Crystal record: Pd2SSe (P-4m2)

Pd2SSe was derived from Pt2SSe (P-4m2; itself a constructed crystal) by replacing Pt by Pd.

We optimised the atoms and lattice with plane-wave r2SCAN in VASP, keeping the symmetry. We then ran RPA@r2SCAN (VASP) on the result. For comparison we relaxed it with PBEsol (VASP) and the machine-learned potential SevenNet-0.

Computing times, on virtual CPUs of a shared Intel Xeon server
Method | k-points | One run
r2SCAN (VASP) | 10×10×6 | not given
r2SCAN (GPAW) | 10×10×6 | 49 s on 8 CPUs
PBEsol (VASP) | 10×10×6 | not given
LAK (VASP) | 10×10×6 | not given
HSE06 (VASP) | 6×6×3 | not given
HSE12s (VASP) | 6×6×3 | not given
RPA@r2SCAN (VASP) | n/a | not given
SevenNet-0 | n/a | under 1 s on 1 CPU
PBEsol+DMFT (w2dynamics) | 14×14×8 | not given
One run is the wall time to compute the 4-atom cell from scratch, at fixed geometry with those k-points, plus any analysis of its bands, orbitals and charges, which differs between methods. The RPA's time for a cell covers about twenty starts of its program, on the primitive cell and several k-meshes, which count as one run. DMFT's k-points and times are for primitive cells, which can have fewer atoms, and one run covers its bands and all the iterations of its loop.

The formation energy's elemental references include the S8 molecule. The RPA's numerical error is about 5 meV per atom in a crystal with a clear gap and 15 in one without, or at times three times that, so it doesn't resolve smaller differences. The density of states is a broadened average over interpolated bands, and can be 20% or more from the value at the Fermi level itself.

The crystal is tetragonal (P-4m2). Its primitive cell in extended XYZ format, in Å:
4
Lattice="3.5831 0 0 0 3.5831 0 0 0 6.3287" pbc="T T T"
S 0 0 3.164
Se 0 0 0
Pd 0 1.792 1.646
Pd 1.792 0 4.683

Property | Method and value
Formation energy (eV/atom) | r2SCAN gives −0.408, PBEsol gives −0.333, RPA@r2SCAN gives −0.387, SevenNet-0 gives −0.394
Volume per atom (Å³) | r2SCAN gives 20.31, PBEsol gives 19.83, SevenNet-0 gives 21.06
Bulk modulus (GPa) | PBEsol gives 103, SevenNet-0 gives 85
Density of states at E_F (states/eV per atom) | r2SCAN gives 0.27, PBEsol gives 0.30
Shear modulus (GPa) | PBEsol gives 16, SevenNet-0 gives 12
Debye temperature from elasticity (K) | PBEsol gives 191, SevenNet-0 gives 166
Highest phonon at Γ (cm⁻¹) | PBEsol gives 386, SevenNet-0 gives 352

It has no band gap in r2SCAN, and the states at the Fermi level are mainly Pd d. GAM in the program VASP disagrees on the formation energy, giving −0.162 eV/atom. Dynamical mean-field theory (PBEsol+DMFT in w2dynamics; U = 5.1 eV and J = 0.7 eV on Pd d; a static U of 3 eV on S p and 3 eV on Se p) describes the paramagnet at 600 K. Such results depend on U and J, and some true Mott insulators stay metals. The paramagnet is a Fermi liquid. It has a mass enhancement of 1.1 and no large unscreened d moment.

At 0 K, PBEsol finds no imaginary vibration at the zone centre.